Relaxed structures from a DFT study of interstitial F at the coincidence interface of RuAl(110) with Ta-terminated WC-type TaN(0001)

They can include metastable forms and reference structures, such as a clean host or a free molecule. Learned potentials proposed many of the starting structures, and made any amorphous part.

A periodic cell (Al72FN60Ru72Ta80), relaxed in r2SCAN with the first 64 atoms held:
285
Lattice="5.9655 8.4365 0 -11.931 8.4365 0 0.6049 -0.4314 24.0188" pbc="T T T"
Ru -0.198 3.877 0.05
Ru 2.674 3.873 0.046
Ru -9.371 7.977 0.029
Ru 2.785 8.096 0.05
Ru 5.657 8.091 0.046
Ru -6.388 12.195 0.029
Ru -3.021 3.96 0.136
Ru -6.536 7.944 0.085
Ru -0.039 8.178 0.136
Ru -3.553 12.163 0.085
Al -7.869 5.762 0.229
Al -4.887 9.981 0.229
Al 1.196 1.733 0.281
Al -4.742 5.963 0.293
Al 4.179 5.951 0.281
Al -1.648 6.105 0.28
Al -1.759 10.181 0.293
Al 1.334 10.323 0.28
Al -1.744 1.773 0.514
Al 1.239 5.992 0.514
Al -7.832 10.123 0.498
Al -4.849 14.341 0.498
N -7.121 5.087 20.329
N -4.138 9.305 20.329
N 0.288 2.91 20.411
N 2.993 4.179 20.408
N -2.124 4.574 20.388
N 0.577 5.854 20.417
N -4.454 6.329 20.361
N -9.497 6.762 20.38
N 3.271 7.128 20.411
N -1.829 7.568 20.38
N -6.803 8.029 20.374
N 5.976 8.397 20.408
N 0.858 8.792 20.388
N -9.223 9.69 20.395
N 3.56 10.072 20.417
N -1.472 10.547 20.361
N -6.514 10.981 20.38
N 1.154 11.786 20.38
N -3.82 12.247 20.374
N -6.24 13.908 20.395
Ta -5.48 4.962 21.841
Ta -7.744 6.663 21.811
Ta -5.074 7.925 21.828
Ta -2.498 9.18 21.841
Ta -4.761 10.881 21.811
Ta -2.091 12.143 21.828
Ta -0.699 1.495 21.908
Ta 2.005 2.802 21.868
Ta -3.192 3.158 21.86
Ta -0.463 4.375 21.855
Ta 2.284 5.713 21.908
Ta -2.798 6.119 21.855
Ta 4.987 7.02 21.868
Ta -0.21 7.376 21.86
Ta -10.173 8.265 21.854
Ta 2.52 8.593 21.855
Ta -7.499 9.578 21.879
Ta 0.185 10.337 21.855
Ta -7.19 12.484 21.854
Ta -4.517 13.796 21.879
Ru -2.602 7.623 24.012
Ru 0.381 11.841 24.012
Al -4.739 3.888 2.282
Al 1.213 3.886 2.349
Ru -6.281 5.94 2.278
Ru -3.241 5.981 2.315
Al -10.755 8.024 2.326
Al -4.773 8.029 2.263
Al -1.754 8.106 2.284
Ru -6.261 10.124 2.331
Ru -3.298 10.158 2.279
Ru -0.259 10.199 2.315
Al -7.768 12.243 2.323
Al -1.792 12.248 2.261
Ru -3.28 14.343 2.331
Ru -0.243 1.747 2.406
Al -1.718 3.871 2.382
Ru -0.286 5.998 2.382
Ru 2.74 5.966 2.406
Al -7.816 8.037 2.356
Al 1.265 8.089 2.386
Al 4.195 8.104 2.352
Ru -9.306 10.171 2.385
Ru 2.696 10.215 2.381
Al -4.832 12.255 2.357
Ru -6.323 14.389 2.386
Ru -3.27 3.865 4.439
Ru 2.705 3.857 4.441
Al -7.753 5.945 4.436
Al -4.764 5.958 4.425
Ru -6.25 8.049 4.4
Ru -9.262 8.057 4.425
Ru -3.266 8.066 4.404
Ru -0.283 8.083 4.447
Al -4.765 10.161 4.441
Al -1.78 10.174 4.426
Ru -6.275 12.274 4.428
Ru -3.267 12.267 4.402
Ru -0.29 12.285 4.401
Al -1.773 1.76 4.505
Al 1.2 1.755 4.526
Ru -0.284 3.873 4.466
Al -1.778 5.975 4.493
Al 1.21 5.978 4.506
Al 4.184 5.974 4.526
Ru 2.699 8.091 4.474
Ru 5.681 8.076 4.451
Al -7.748 10.16 4.452
Al 1.199 10.193 4.492
Al -4.767 14.379 4.455
Al -4.773 3.85 6.528
Al 1.234 3.873 6.525
Ru -6.275 5.947 6.533
Al -10.719 8.088 6.545
Al -7.753 8.062 6.468
Al -4.767 8.057 6.512
Al -1.777 8.065 6.547
Ru -3.28 10.165 6.541
Al -7.735 12.305 6.544
Al -4.765 12.28 6.479
Al -1.785 12.275 6.519
Ru -0.283 1.772 6.603
Al -1.795 3.868 6.576
Ru -3.276 5.96 6.576
Ru -0.286 5.973 6.617
Ru 2.702 5.99 6.602
Al 1.197 8.085 6.597
Al 4.194 8.096 6.556
Ru -9.21 10.19 6.57
Ru -6.257 10.172 6.553
Ru -0.298 10.175 6.583
Ru 2.692 10.199 6.609
Ru -6.23 14.412 6.573
Ru -3.274 14.388 6.555
Ru -0.215 3.9 8.642
Al -4.861 5.97 8.599
Ru -9.179 8.07 8.619
Ru -6.333 8.079 8.598
Al -1.85 10.16 8.634
Ru -6.198 12.293 8.621
Ru -3.333 12.284 8.613
Al -1.764 1.775 8.704
Al 1.28 1.761 8.653
Ru -3.322 3.889 8.72
Ru 2.702 3.896 8.658
Al -7.761 5.918 8.666
Al 1.262 6.034 8.729
Al 4.261 5.987 8.656
Ru -3.282 8.043 8.654
Ru -0.311 8.073 8.736
Ru 2.74 8.109 8.71
Ru 5.69 8.115 8.664
Al -7.731 10.23 8.68
Al -4.777 10.152 8.659
Al 1.196 10.159 8.74
Ru -0.295 12.246 8.663
Al -4.742 14.437 8.681
Al -1.79 5.953 8.764
Al -1.681 3.732 10.493
Al -10.672 8.113 10.524
Al -4.881 8.097 10.487
Al -1.865 12.239 10.507
Al -7.698 12.342 10.523
Al -7.741 8.072 10.739
Al 1.259 8.141 10.732
Al -4.752 12.292 10.737
Al -4.878 3.657 10.781
Al 1.347 4.008 10.761
Al -1.901 7.871 10.776
Al 4.331 8.231 10.767
Ru -0.024 1.87 10.916
Ru -3.717 5.998 10.887
Ru 2.976 6.093 10.913
Ru -0.581 10.071 10.918
Ru -6.414 5.853 11.008
Ru -0.03 6.061 11.003
Ru -3.397 10.103 10.982
Ru -9.135 10.216 10.986
Ru -6.272 10.225 10.974
Ru 2.773 10.176 11.019
Ru -6.143 14.435 10.992
Ru -3.287 14.432 10.975
F -2.079 4.529 12.093
Ta -5.12 7.909 13.14
Ta -2.134 12.117 13.149
Ta -7.258 12.473 13.149
Ta -0.779 1.448 13.216
Ta 1.945 2.695 13.216
Ta -5.39 4.966 13.227
Ta 2.187 5.69 13.204
Ta -2.735 6.274 13.224
Ta -7.798 6.591 13.187
Ta 4.908 6.907 13.21
Ta -0.113 7.459 13.192
Ta -10.246 8.254 13.152
Ta 2.565 8.636 13.217
Ta -2.383 9.195 13.215
Ta -7.538 9.565 13.178
Ta 0.288 10.416 13.213
Ta -4.804 10.812 13.179
Ta -4.557 13.782 13.181
Ta -3.13 3.149 13.299
Ta -0.35 4.403 13.264
N -4.423 6.343 14.649
N -6.835 8.014 14.639
N -4.133 9.301 14.648
N -6.548 10.94 14.639
N -3.851 12.232 14.641
N -3.567 15.156 14.642
N 0.277 2.88 14.692
N -4.743 3.361 14.721
N 2.971 4.166 14.656
N -2.072 4.62 14.692
N -7.112 5.077 14.654
N 0.561 5.849 14.68
N 3.246 7.092 14.684
N -1.774 7.601 14.705
N 5.951 8.381 14.665
N 0.906 8.828 14.699
N -9.251 9.665 14.653
N 3.533 10.067 14.701
N -1.442 10.552 14.657
N -6.271 13.885 14.651
Ta -0.705 1.496 16.107
Ta 1.986 2.772 16.094
Ta -3.073 3.208 16.123
Ta -0.4 4.455 16.113
Ta -5.445 4.917 16.091
Ta 2.279 5.713 16.101
Ta -2.766 6.176 16.098
Ta -7.836 6.607 16.068
Ta 4.964 6.99 16.091
Ta -0.095 7.424 16.1
Ta -5.147 7.88 16.056
Ta -10.241 8.263 16.067
Ta 2.579 8.667 16.109
Ta -2.466 9.139 16.086
Ta -7.546 9.544 16.071
Ta 0.213 10.388 16.1
Ta -4.855 10.826 16.065
Ta -2.163 12.095 16.058
Ta -7.258 12.482 16.064
Ta -4.564 13.762 16.072
N 0.295 2.905 17.548
N 2.987 4.183 17.535
N -2.086 4.61 17.543
N -7.142 5.059 17.505
N 0.596 5.864 17.546
N -4.46 6.326 17.516
N 3.276 7.123 17.545
N -1.782 7.575 17.532
N -6.838 8.016 17.507
N 5.969 8.401 17.536
N 0.894 8.822 17.539
N -4.16 9.278 17.504
N -9.235 9.674 17.524
N -1.478 10.543 17.517
N -6.552 10.955 17.512
N 1.198 11.792 17.539
N -3.856 12.234 17.507
N -6.253 13.893 17.524
N -3.569 15.173 17.513
N 3.58 10.078 17.552
Ta -7.831 6.615 18.941
Ta -5.145 7.88 18.943
Ta -4.849 10.833 18.94
Ta -2.163 12.098 18.943
Ta -0.701 1.503 19
Ta 1.993 2.78 18.979
Ta -3.09 3.191 18.983
Ta -0.405 4.458 18.987
Ta -5.452 4.918 18.956
Ta 2.281 5.722 18.998
Ta -2.781 6.161 18.968
Ta 4.975 6.998 18.978
Ta -0.107 7.41 18.978
Ta -10.228 8.282 18.966
Ta 2.576 8.674 18.986
Ta -2.47 9.135 18.954
Ta -7.534 9.561 18.969
Ta 0.201 10.377 18.969
Ta -7.245 12.5 18.965
Ta -4.551 13.779 18.969

A periodic cell (Al72FN60Ru72Ta80), relaxed in r2SCAN with the first 64 atoms held:
285
Lattice="5.9655 8.4365 0 -11.931 8.4365 0 0.6049 -0.4314 24.0188" pbc="T T T"
Ru -0.198 3.877 0.05
Ru 2.674 3.873 0.046
Ru -9.371 7.977 0.029
Ru 2.785 8.096 0.05
Ru 5.657 8.091 0.046
Ru -6.388 12.195 0.029
Ru -3.021 3.96 0.136
Ru -6.536 7.944 0.085
Ru -0.039 8.178 0.136
Ru -3.553 12.163 0.085
Al -7.869 5.762 0.229
Al -4.887 9.981 0.229
Al 1.196 1.733 0.281
Al -4.742 5.963 0.293
Al 4.179 5.951 0.281
Al -1.648 6.105 0.28
Al -1.759 10.181 0.293
Al 1.334 10.323 0.28
Al -1.744 1.773 0.514
Al 1.239 5.992 0.514
Al -7.832 10.123 0.498
Al -4.849 14.341 0.498
N -7.121 5.087 20.329
N -4.138 9.305 20.329
N 0.288 2.91 20.411
N 2.993 4.179 20.408
N -2.124 4.574 20.388
N 0.577 5.854 20.417
N -4.454 6.329 20.361
N -9.497 6.762 20.38
N 3.271 7.128 20.411
N -1.829 7.568 20.38
N -6.803 8.029 20.374
N 5.976 8.397 20.408
N 0.858 8.792 20.388
N -9.223 9.69 20.395
N 3.56 10.072 20.417
N -1.472 10.547 20.361
N -6.514 10.981 20.38
N 1.154 11.786 20.38
N -3.82 12.247 20.374
N -6.24 13.908 20.395
Ta -5.48 4.962 21.841
Ta -7.744 6.663 21.811
Ta -5.074 7.925 21.828
Ta -2.498 9.18 21.841
Ta -4.761 10.881 21.811
Ta -2.091 12.143 21.828
Ta -0.699 1.495 21.908
Ta 2.005 2.802 21.868
Ta -3.192 3.158 21.86
Ta -0.463 4.375 21.855
Ta 2.284 5.713 21.908
Ta -2.798 6.119 21.855
Ta 4.987 7.02 21.868
Ta -0.21 7.376 21.86
Ta -10.173 8.265 21.854
Ta 2.52 8.593 21.855
Ta -7.499 9.578 21.879
Ta 0.185 10.337 21.855
Ta -7.19 12.484 21.854
Ta -4.517 13.796 21.879
Ru -2.602 7.623 24.012
Ru 0.381 11.841 24.012
Al -4.738 3.882 2.284
Ru -6.281 5.932 2.278
Ru -3.241 5.973 2.316
Al -10.754 8.018 2.327
Al -4.774 8.023 2.262
Al -1.756 8.1 2.283
Al 4.188 8.098 2.345
Ru -6.263 10.117 2.332
Ru -3.299 10.151 2.278
Ru -0.258 10.191 2.317
Al -7.774 12.236 2.328
Al -1.792 12.241 2.263
Ru -3.28 14.334 2.331
Ru -0.244 1.74 2.405
Al -1.719 3.863 2.386
Al 1.21 3.88 2.352
Ru -0.288 5.989 2.382
Ru 2.739 5.958 2.406
Al -7.817 8.03 2.355
Al 1.266 8.081 2.383
Ru -9.309 10.165 2.386
Ru 2.694 10.209 2.381
Al -4.834 12.249 2.355
Ru -6.327 14.382 2.386
Ru -3.268 3.853 4.446
Al -7.748 5.932 4.439
Al -4.765 5.944 4.424
Ru -9.26 8.045 4.424
Ru -6.249 8.037 4.398
Ru -3.269 8.054 4.402
Ru -0.283 8.072 4.442
Ru 5.666 8.061 4.44
Al -4.766 10.151 4.44
Al -1.783 10.162 4.424
Ru -6.28 12.263 4.426
Ru -3.269 12.256 4.4
Ru -0.287 12.271 4.404
Al -1.776 1.748 4.505
Al 1.189 1.74 4.528
Ru 2.691 3.843 4.452
Ru -0.287 3.861 4.473
Al -1.781 5.963 4.496
Al 1.208 5.965 4.506
Al 4.172 5.956 4.53
Ru 2.695 8.078 4.473
Al -7.752 10.15 4.454
Al 1.203 10.181 4.495
Al -4.771 14.369 4.45
Al -4.767 3.824 6.542
Ru -6.263 5.925 6.54
Al -7.734 8.046 6.469
Al -4.768 8.041 6.512
Al -1.778 8.043 6.532
Al -10.751 8.073 6.505
Ru -3.28 10.145 6.541
Ru -6.258 10.156 6.55
Al -7.739 12.289 6.543
Al -4.774 12.261 6.474
Al -1.783 12.258 6.512
Ru -3.279 14.371 6.545
Ru -0.301 1.756 6.611
Al -1.789 3.854 6.596
Al 1.2 3.856 6.559
Ru -3.283 5.937 6.578
Ru -0.286 5.959 6.617
Ru 2.686 5.97 6.614
Al 1.197 8.069 6.595
Al 4.184 8.072 6.557
Ru -9.223 10.179 6.568
Ru -0.299 10.154 6.577
Ru 2.698 10.177 6.617
Ru -6.239 14.394 6.569
Ru -9.231 8.058 8.536
Al -7.762 5.899 8.646
Al -4.832 5.904 8.634
Ru -6.299 8.044 8.62
Ru -3.267 7.999 8.644
Al -1.854 10.127 8.633
Ru -6.205 12.295 8.617
Ru -3.337 12.265 8.597
Al 1.261 1.767 8.656
Ru -3.301 3.823 8.733
Ru -0.264 3.872 8.719
Ru 2.695 3.886 8.658
Al -1.796 5.91 8.742
Al 4.25 5.98 8.655
Ru -0.317 8.044 8.73
Ru 2.724 8.089 8.719
Ru 5.68 8.102 8.655
Al -4.773 10.127 8.659
Al 1.192 10.125 8.737
Al -7.728 10.212 8.665
Ru -0.298 12.197 8.654
Al -4.751 14.418 8.676
Al -1.76 1.776 8.758
Al 1.221 5.996 8.756
Al -4.781 8.008 10.49
Al -10.675 8.111 10.509
Al -7.869 8.067 10.51
Al -1.884 12.18 10.492
Al -7.715 12.359 10.521
Al -1.767 3.861 10.739
Al 1.217 8.078 10.736
Al -4.731 12.306 10.725
Al -4.871 3.623 10.779
Al 1.337 4.004 10.761
Al -1.896 7.862 10.778
Al 4.334 8.22 10.763
Ru -0.035 1.864 10.916
Ru -6.372 5.698 10.935
Ru -3.551 5.833 10.921
Ru 2.943 6.092 10.917
Ru -0.562 10.04 10.922
Ru -6.248 10.345 10.936
Ru -0.226 5.944 11.04
Ru -3.395 10.065 10.985
Ru -9.133 10.204 10.972
Ru 2.764 10.157 11.041
Ru -6.148 14.437 10.985
Ru -3.263 14.427 10.957
F -6.873 8.017 12.12
Ta -10.269 8.256 13.149
Ta -2.129 12.118 13.138
Ta -7.27 12.476 13.147
Ta -0.803 1.467 13.213
Ta 1.921 2.701 13.207
Ta -3.082 3.251 13.212
Ta -0.411 4.421 13.205
Ta -5.364 4.947 13.203
Ta 2.179 5.684 13.212
Ta -2.669 6.216 13.204
Ta -7.841 6.541 13.242
Ta 4.901 6.911 13.21
Ta -0.103 7.479 13.211
Ta -5.017 7.881 13.216
Ta 2.572 8.638 13.206
Ta -2.361 9.185 13.22
Ta -7.575 9.618 13.246
Ta 0.302 10.434 13.208
Ta -4.814 10.824 13.158
Ta -4.564 13.774 13.18
N -6.557 10.949 14.645
N -3.858 12.228 14.638
N -3.567 15.144 14.646
N 0.261 2.883 14.683
N -4.736 3.388 14.708
N 2.96 4.175 14.659
N -2.066 4.625 14.693
N -7.116 5.07 14.652
N 0.558 5.868 14.687
N -4.406 6.34 14.659
N 3.244 7.101 14.683
N -1.742 7.604 14.712
N -6.834 8.015 14.66
N 5.945 8.387 14.656
N 0.917 8.845 14.693
N -4.119 9.288 14.65
N -9.255 9.682 14.658
N 3.54 10.085 14.687
N -1.432 10.555 14.655
N -6.275 13.889 14.652
Ta -0.705 1.502 16.101
Ta 1.979 2.778 16.093
Ta -3.071 3.215 16.102
Ta -0.398 4.46 16.102
Ta -5.443 4.924 16.088
Ta 2.277 5.721 16.101
Ta -2.757 6.179 16.096
Ta -7.835 6.607 16.081
Ta 4.963 6.994 16.09
Ta -0.086 7.433 16.103
Ta -5.14 7.879 16.073
Ta -10.242 8.265 16.067
Ta 2.584 8.679 16.102
Ta -2.457 9.142 16.088
Ta -7.547 9.548 16.088
Ta 0.222 10.4 16.093
Ta -4.854 10.825 16.064
Ta -2.163 12.094 16.056
Ta -7.263 12.487 16.068
Ta -4.567 13.761 16.073
N 0.294 2.91 17.544
N 2.985 4.186 17.536
N -2.083 4.612 17.539
N -7.14 5.057 17.508
N 0.597 5.867 17.545
N -4.455 6.325 17.519
N 3.277 7.129 17.543
N -1.778 7.578 17.532
N -6.838 8.017 17.515
N 5.969 8.404 17.534
N 0.899 8.831 17.539
N -4.156 9.281 17.508
N -9.239 9.677 17.528
N 3.58 10.086 17.544
N -1.474 10.547 17.515
N -6.55 10.958 17.516
N 1.203 11.797 17.53
N -3.856 12.233 17.505
N -6.255 13.895 17.524
N -3.572 15.174 17.516
Ta -7.831 6.615 18.945
Ta -5.143 7.88 18.947
Ta -4.848 10.834 18.941
Ta -2.162 12.098 18.943
Ta -0.701 1.506 18.997
Ta 1.991 2.782 18.979
Ta -3.088 3.194 18.978
Ta -0.405 4.459 18.983
Ta -5.45 4.918 18.955
Ta 2.281 5.724 18.997
Ta -2.779 6.161 18.968
Ta 4.974 7 18.977
Ta -0.105 7.412 18.978
Ta -10.229 8.283 18.967
Ta 2.578 8.678 18.983
Ta -2.467 9.137 18.955
Ta -7.534 9.563 18.974
Ta 0.203 10.38 18.966
Ta -7.246 12.502 18.966
Ta -4.552 13.78 18.97

A periodic cell (Al72FN60Ru72Ta80), relaxed in r2SCAN with the first 64 atoms held:
285
Lattice="5.9655 8.4365 0 -11.931 8.4365 0 0.6049 -0.4314 24.0188" pbc="T T T"
Ru -0.198 3.877 0.05
Ru 2.674 3.873 0.046
Ru -9.371 7.977 0.029
Ru 2.785 8.096 0.05
Ru 5.657 8.091 0.046
Ru -6.388 12.195 0.029
Ru -3.021 3.96 0.136
Ru -6.536 7.944 0.085
Ru -0.039 8.178 0.136
Ru -3.553 12.163 0.085
Al -7.869 5.762 0.229
Al -4.887 9.981 0.229
Al 1.196 1.733 0.281
Al -4.742 5.963 0.293
Al 4.179 5.951 0.281
Al -1.648 6.105 0.28
Al -1.759 10.181 0.293
Al 1.334 10.323 0.28
Al -1.744 1.773 0.514
Al 1.239 5.992 0.514
Al -7.832 10.123 0.498
Al -4.849 14.341 0.498
N -7.121 5.087 20.329
N -4.138 9.305 20.329
N 0.288 2.91 20.411
N 2.993 4.179 20.408
N -2.124 4.574 20.388
N 0.577 5.854 20.417
N -4.454 6.329 20.361
N -9.497 6.762 20.38
N 3.271 7.128 20.411
N -1.829 7.568 20.38
N -6.803 8.029 20.374
N 5.976 8.397 20.408
N 0.858 8.792 20.388
N -9.223 9.69 20.395
N 3.56 10.072 20.417
N -1.472 10.547 20.361
N -6.514 10.981 20.38
N 1.154 11.786 20.38
N -3.82 12.247 20.374
N -6.24 13.908 20.395
Ta -5.48 4.962 21.841
Ta -7.744 6.663 21.811
Ta -5.074 7.925 21.828
Ta -2.498 9.18 21.841
Ta -4.761 10.881 21.811
Ta -2.091 12.143 21.828
Ta -0.699 1.495 21.908
Ta 2.005 2.802 21.868
Ta -3.192 3.158 21.86
Ta -0.463 4.375 21.855
Ta 2.284 5.713 21.908
Ta -2.798 6.119 21.855
Ta 4.987 7.02 21.868
Ta -0.21 7.376 21.86
Ta -10.173 8.265 21.854
Ta 2.52 8.593 21.855
Ta -7.499 9.578 21.879
Ta 0.185 10.337 21.855
Ta -7.19 12.484 21.854
Ta -4.517 13.796 21.879
Ru -2.602 7.623 24.012
Ru 0.381 11.841 24.012
Al -4.742 3.868 2.284
Al 1.206 3.863 2.348
Ru -6.282 5.918 2.279
Ru -3.245 5.959 2.316
Al -10.758 8.003 2.327
Al -4.776 8.01 2.263
Al -1.76 8.086 2.284
Al 4.188 8.081 2.346
Ru -6.264 10.099 2.33
Ru -3.3 10.136 2.278
Ru -0.263 10.177 2.315
Al -7.777 12.221 2.326
Al -4.832 12.232 2.35
Al -1.795 12.228 2.263
Ru -3.281 14.319 2.33
Ru -0.248 1.721 2.405
Al -1.724 3.848 2.385
Ru 2.734 5.939 2.404
Ru -0.292 5.973 2.381
Al -7.817 8.014 2.353
Al 1.259 8.066 2.385
Ru -9.31 10.145 2.383
Ru 2.69 10.191 2.379
Ru -6.327 14.361 2.384
Ru -3.277 3.824 4.442
Ru 2.686 3.811 4.444
Al -7.751 5.905 4.438
Al -4.769 5.917 4.428
Ru -9.264 8.014 4.422
Ru -6.25 8.01 4.402
Ru -3.273 8.027 4.409
Ru -0.296 8.041 4.445
Ru 5.667 8.029 4.444
Al -7.752 10.119 4.448
Al -4.766 10.121 4.44
Al -1.787 10.135 4.426
Ru -6.276 12.23 4.415
Ru -3.271 12.228 4.402
Ru -0.294 12.246 4.403
Al -4.769 14.338 4.448
Al -1.787 1.715 4.498
Al 1.188 1.706 4.521
Ru -0.296 3.828 4.469
Al -1.791 5.932 4.495
Al 1.199 5.932 4.502
Al 4.167 5.925 4.522
Ru 2.686 8.046 4.468
Al 1.189 10.151 4.49
Al -4.779 3.792 6.533
Al 1.183 3.804 6.548
Ru -6.269 5.893 6.544
Al -10.733 8.018 6.526
Al -7.747 8.005 6.47
Al -4.771 8.004 6.525
Al -1.787 8.005 6.55
Al 4.17 8.021 6.547
Ru -3.282 10.108 6.546
Al -7.733 12.239 6.513
Al -4.767 12.219 6.479
Al -1.789 12.222 6.521
Ru -3.278 14.328 6.549
Ru -0.307 1.699 6.59
Al -1.801 3.806 6.586
Ru -3.29 5.902 6.584
Ru -0.3 5.912 6.614
Ru 2.675 5.922 6.602
Al 1.173 8.026 6.585
Ru -9.22 10.126 6.556
Ru -6.259 10.111 6.551
Ru -0.31 10.12 6.583
Ru 2.673 10.135 6.604
Ru -6.241 14.338 6.555
Al 1.274 1.684 8.615
Ru 2.718 3.818 8.597
Al -4.844 5.887 8.644
Al 4.242 5.908 8.639
Ru -9.186 7.988 8.595
Ru -6.325 8.002 8.62
Ru 5.664 7.999 8.616
Al -1.856 10.097 8.65
Ru -6.215 12.213 8.613
Ru -3.336 12.215 8.618
Al -1.818 1.693 8.697
Ru -3.327 3.8 8.71
Ru -0.288 3.78 8.713
Al -7.762 5.852 8.663
Al -1.795 5.875 8.744
Al 1.185 5.93 8.73
Ru -3.282 7.967 8.672
Ru -0.327 8.014 8.742
Ru 2.677 8.015 8.694
Al -7.74 10.139 8.675
Al -4.783 10.077 8.663
Ru -0.298 12.182 8.665
Al -4.756 14.348 8.665
Al 1.183 10.091 8.751
Al -10.672 7.975 10.491
Al -4.852 7.988 10.51
Al -7.723 12.237 10.519
Al -1.857 12.189 10.51
Al 1.368 3.928 10.596
Ru -0.184 1.52 10.652
Al -1.838 3.876 10.697
Al -7.76 8.026 10.732
Al 4.215 8.073 10.702
Al -4.767 12.237 10.728
Al -4.883 3.621 10.787
Al -1.895 7.831 10.794
Al 1.218 8.021 10.75
Ru -3.574 5.825 10.932
Ru 2.905 5.961 10.877
Ru -0.569 10.017 10.94
Ru -6.397 5.839 10.991
Ru -0.21 5.882 11.037
Ru -9.207 10.133 10.951
Ru -3.412 10.057 10.986
Ru 2.785 10.135 11.036
Ru -6.28 10.157 10.972
Ru -6.187 14.342 10.978
Ru -3.285 14.359 10.971
F 0.245 2.979 12.147
Ta -10.235 8.271 13.133
Ta -0.799 1.472 13.218
Ta -3.104 3.277 13.21
Ta -5.36 4.976 13.223
Ta 2.199 5.734 13.217
Ta -2.703 6.25 13.221
Ta -7.788 6.583 13.181
Ta 4.926 6.945 13.199
Ta -0.126 7.508 13.222
Ta -5.109 7.901 13.151
Ta 2.581 8.669 13.211
Ta -2.372 9.199 13.223
Ta -7.538 9.566 13.17
Ta 0.299 10.452 13.217
Ta -4.801 10.799 13.183
Ta -2.121 12.115 13.15
Ta -7.246 12.486 13.157
Ta -4.563 13.782 13.163
Ta 2.031 2.76 13.268
Ta -0.433 4.57 13.31
N -7.109 5.088 14.649
N -6.832 8.021 14.636
N 5.944 8.415 14.643
N -9.244 9.69 14.644
N -6.542 10.95 14.64
N -3.849 12.239 14.634
N -6.27 13.901 14.64
N -3.567 15.173 14.63
N 0.276 2.916 14.703
N -4.732 3.399 14.716
N 2.986 4.196 14.673
N -2.079 4.665 14.715
N 0.556 5.904 14.707
N -4.423 6.35 14.664
N 3.254 7.119 14.686
N -1.758 7.628 14.723
N 0.917 8.864 14.698
N -4.127 9.306 14.652
N 3.557 10.092 14.675
N -1.432 10.568 14.661
Ta -0.698 1.518 16.103
Ta 1.987 2.792 16.106
Ta -3.066 3.228 16.106
Ta -0.396 4.478 16.131
Ta -5.444 4.934 16.09
Ta 2.284 5.739 16.11
Ta -2.766 6.199 16.106
Ta -7.837 6.619 16.062
Ta 4.969 7.008 16.086
Ta -0.087 7.454 16.113
Ta -5.146 7.89 16.058
Ta -10.239 8.28 16.059
Ta 2.589 8.692 16.105
Ta -2.462 9.156 16.092
Ta -7.542 9.556 16.071
Ta 0.224 10.413 16.099
Ta -4.851 10.836 16.065
Ta -2.161 12.108 16.056
Ta -7.252 12.497 16.07
Ta -4.561 13.776 16.064
N -4.76 3.368 17.533
N 2.991 4.198 17.541
N -2.087 4.621 17.549
N -7.142 5.069 17.505
N -4.46 6.337 17.52
N -9.534 6.747 17.507
N 3.282 7.139 17.544
N -1.779 7.589 17.538
N -6.839 8.025 17.506
N 5.972 8.413 17.532
N 0.902 8.841 17.542
N -4.159 9.287 17.507
N -9.233 9.684 17.525
N 3.584 10.094 17.545
N -1.474 10.556 17.518
N -6.549 10.963 17.513
N -3.855 12.244 17.505
N -6.25 13.905 17.521
N 0.297 2.918 17.55
N 0.602 5.881 17.555
Ta -7.831 6.62 18.939
Ta -5.145 7.885 18.944
Ta -4.848 10.839 18.941
Ta -2.162 12.104 18.943
Ta -0.7 1.509 18.999
Ta 1.994 2.786 18.982
Ta -3.088 3.198 18.98
Ta -0.404 4.465 18.991
Ta -5.452 4.923 18.955
Ta 2.284 5.729 19.001
Ta -2.78 6.167 18.971
Ta 4.977 7.005 18.976
Ta -0.105 7.418 18.983
Ta -10.227 8.287 18.964
Ta 2.58 8.683 18.985
Ta -2.469 9.142 18.956
Ta -7.533 9.566 18.969
Ta 0.203 10.385 18.969
Ta -7.243 12.506 18.967
Ta -4.55 13.785 18.967
